Relaxed structures: Im-3m Mo(110) on Pnma LaGaO3(001)

6 cells of Mo(110) on 1 of LaGaO3(001), with [1-1-1] along [100]; the film is strained by +0.8% and +0.7% in the plane and −0.5% along its normal. The learned potential PET-MAD placed the film on the substrate, for up to three pairs of terminations. DFT then relaxed up to 6 Å on each side of the interface, with the rest of the substrate held and the rest of the film rigid, and the same atoms of each slab alone.

The interface (Ga14La14Mo36O42), relaxed in r2SCAN+rVV10:
106
Lattice="5.4908 0 0 0 7.7711 0 0 0 44.8" pbc="T T F"
O 4.547 0.043 6.841
O 4.545 3.844 6.841
O 2.488 5.83 7.451
La 0.047 1.947 7.761
Ga 2.943 3.956 7.846
La 5.476 5.832 7.764
Ga 2.944 7.705 7.847
O 2.627 1.942 7.906
O 1.28 4.029 8.998
O 1.281 7.627 9.002
O 3.949 4.169 9.448
O 3.951 7.482 9.446
O 5.372 1.943 10.174
La 2.821 1.944 10.529
La 2.604 5.829 10.544
Ga 0.012 0.014 10.56
Ga 0.012 3.873 10.561
O 0.125 5.828 10.902
O 1.51 0.305 11.801
O 1.51 3.58 11.8
O 4.265 0.287 12.087
O 4.265 3.599 12.087
O 2.795 5.828 12.939
Ga 2.745 0 13.32
La 0.122 1.943 13.292
Ga 2.745 3.886 13.32
La 5.369 5.828 13.349
O 2.696 1.943 13.702
O 1.226 4.173 14.554
O 1.226 7.484 14.554
O 3.972 4.173 14.842
O 3.972 7.484 14.842
O 5.441 1.943 15.694
La 2.624 5.828 16.047
Ga 0 0 16.076
La 2.867 1.943 16.104
Ga 0 3.886 16.076
O 0.05 5.828 16.457
O 1.519 0.287 17.309
O 1.519 3.599 17.309
O 4.265 0.287 17.598
O 4.265 3.599 17.598
O 2.795 5.828 18.449
Ga 2.745 0 18.831
La 0.122 1.943 18.802
Ga 2.745 3.886 18.831
La 5.369 5.828 18.859
O 2.696 1.943 19.212
O 1.216 7.521 20.028
O 1.256 4.122 20.096
O 3.996 4.165 20.31
O 3.976 7.523 20.334
O 5.396 1.955 21.272
La 2.648 5.854 21.53
La 2.818 1.958 21.645
Ga 5.463 3.883 21.566
Ga 0.008 7.769 21.555
O 0.044 5.818 21.819
O 1.501 0.292 22.777
O 1.401 3.629 22.972
O 4.227 0.167 23.099
O 4.137 3.674 23.083
O 2.53 5.873 23.836
La 0.126 1.866 24.154
La 0.042 5.733 24.187
Ga 2.775 3.973 24.499
Ga 2.916 7.662 24.529
O 2.647 1.88 24.789
O 0.568 7.635 25.523
O 5.386 3.762 25.746
Mo 2.811 2.019 26.945
Mo 3.76 4.605 27.007
Mo 4.561 7.224 27.018
Mo 1.123 4.62 27.149
Mo 1.901 7.183 27.052
Mo 0.011 2.121 27.212
Mo 1.028 0.713 29.235
Mo 3.749 0.718 29.216
Mo 1.944 3.33 29.24
Mo 4.662 3.317 29.24
Mo 0.1 5.918 29.247
Mo 2.871 5.916 29.284
Mo 1.935 7.216 31.448
Mo 0.105 2.026 31.45
Mo 2.864 2.025 31.459
Mo 1.005 4.607 31.452
Mo 3.747 4.624 31.464
Mo 4.688 7.21 31.467
Mo 1.023 0.727 33.666
Mo 3.768 0.727 33.666
Mo 1.938 3.317 33.666
Mo 4.683 3.317 33.666
Mo 0.108 5.908 33.666
Mo 2.853 5.908 33.666
Mo 0.112 2.021 35.882
Mo 2.857 2.021 35.882
Mo 1.027 4.611 35.882
Mo 3.772 4.611 35.882
Mo 1.942 7.202 35.882
Mo 4.687 7.202 35.882
Mo 1.026 0.727 37.983
Mo 3.771 0.727 37.983
Mo 1.941 3.317 37.983
Mo 4.686 3.317 37.983
Mo 0.111 5.908 37.983
Mo 2.856 5.908 37.983

The strained slab of Im-3m Mo(110) alone (Mo36), relaxed in r2SCAN+rVV10:
36
Lattice="5.4908 0 0 0 7.7711 0 0 0 24" pbc="T T F"
Mo 0.088 2.046 6.563
Mo 2.833 2.046 6.562
Mo 1.004 4.637 6.562
Mo 3.748 4.636 6.562
Mo 1.92 7.227 6.562
Mo 4.663 7.226 6.562
Mo 1.003 0.751 8.657
Mo 3.748 0.751 8.657
Mo 1.918 3.342 8.657
Mo 4.664 3.341 8.658
Mo 0.088 5.932 8.657
Mo 2.833 5.931 8.657
Mo 0.088 2.047 10.883
Mo 2.833 2.048 10.883
Mo 1.002 4.638 10.883
Mo 3.748 4.638 10.883
Mo 1.918 7.229 10.883
Mo 4.663 7.228 10.883
Mo 1.002 0.753 13.099
Mo 3.747 0.753 13.099
Mo 1.917 3.343 13.099
Mo 4.662 3.343 13.099
Mo 0.087 5.934 13.099
Mo 2.832 5.934 13.099
Mo 0.091 2.047 15.315
Mo 2.836 2.047 15.315
Mo 1.006 4.637 15.315
Mo 3.751 4.637 15.315
Mo 1.921 7.227 15.315
Mo 4.666 7.227 15.315
Mo 1.005 0.753 17.416
Mo 3.75 0.753 17.416
Mo 1.92 3.343 17.416
Mo 4.665 3.343 17.416
Mo 0.09 5.934 17.416
Mo 2.835 5.934 17.416

The interface (Ga14La14Mo36O42), relaxed in r2SCAN+rVV10:
106
Lattice="5.4908 0 0 0 7.7711 0 0 0 44.8" pbc="T T F"
O 0.704 3.737 6.807
O 4.388 7.751 6.781
O 2.873 5.605 7.467
La 5.369 1.809 7.824
Ga 2.332 3.85 7.77
La 5.309 5.69 7.77
Ga 2.888 7.601 7.835
O 2.819 2.04 7.969
O 1.222 7.546 8.679
O 4.173 4.099 9.32
O 1.477 4.109 9.418
O 3.905 7.564 9.479
O 0.019 1.887 10.244
La 2.812 2.017 10.557
Ga 0.026 3.872 10.635
La 2.698 5.786 10.595
Ga 5.462 0.005 10.664
O 0.095 5.875 10.96
O 1.559 0.274 11.789
O 1.473 3.578 11.957
O 4.265 0.287 12.148
O 4.265 3.599 12.148
O 2.795 5.828 12.999
Ga 2.745 0 13.381
La 0.122 1.943 13.352
Ga 2.745 3.886 13.381
La 5.369 5.828 13.409
O 2.696 1.943 13.762
O 1.226 4.173 14.614
O 1.226 7.484 14.614
O 3.972 4.173 14.903
O 3.972 7.484 14.903
O 5.441 1.943 15.754
Ga 0 0 16.136
Ga 0 3.886 16.136
La 2.624 5.828 16.108
La 2.867 1.943 16.164
O 0.05 5.828 16.518
O 1.519 0.287 17.369
O 1.519 3.599 17.369
O 4.265 0.287 17.658
O 4.265 3.599 17.658
O 2.795 5.828 18.51
Ga 2.745 0 18.891
La 0.122 1.943 18.863
Ga 2.745 3.886 18.891
La 5.369 5.828 18.919
O 2.696 1.943 19.273
O 1.219 7.518 20.094
O 1.258 4.127 20.159
O 3.996 4.161 20.371
O 3.978 7.523 20.393
O 5.409 1.955 21.327
Ga 0.007 0.001 21.616
Ga 5.464 3.88 21.627
La 2.651 5.852 21.586
La 2.816 1.959 21.707
O 0.037 5.82 21.883
O 1.503 0.29 22.848
O 1.395 3.631 23.036
O 4.135 3.663 23.141
O 4.225 0.182 23.151
O 2.544 5.867 23.891
La 0.121 1.865 24.228
La 0.034 5.727 24.241
Ga 2.772 3.969 24.559
Ga 2.896 7.67 24.569
O 2.638 1.894 24.85
O 0.581 7.612 25.565
O 5.388 3.776 25.81
Mo 2.811 2.039 27.013
Mo 3.761 4.631 27.07
Mo 1.906 7.209 27.111
Mo 4.56 7.247 27.072
Mo 1.122 4.64 27.215
Mo 0 2.15 27.281
Mo 1.022 0.737 29.298
Mo 3.747 0.743 29.28
Mo 4.661 3.343 29.305
Mo 1.941 3.355 29.303
Mo 0.099 5.945 29.308
Mo 2.871 5.944 29.344
Mo 2.863 2.049 31.521
Mo 0.103 2.05 31.514
Mo 1.005 4.633 31.515
Mo 3.746 4.649 31.527
Mo 1.933 7.241 31.51
Mo 4.687 7.234 31.531
Mo 1.022 0.75 33.73
Mo 3.768 0.75 33.73
Mo 1.938 3.341 33.73
Mo 4.683 3.341 33.73
Mo 0.107 5.931 33.73
Mo 2.853 5.931 33.73
Mo 0.111 2.044 35.945
Mo 2.857 2.044 35.945
Mo 1.026 4.634 35.945
Mo 3.772 4.634 35.945
Mo 1.942 7.225 35.945
Mo 4.687 7.225 35.945
Mo 1.025 0.75 38.046
Mo 3.771 0.75 38.046
Mo 1.94 3.341 38.046
Mo 4.686 3.341 38.046
Mo 0.11 5.931 38.046
Mo 2.856 5.931 38.046
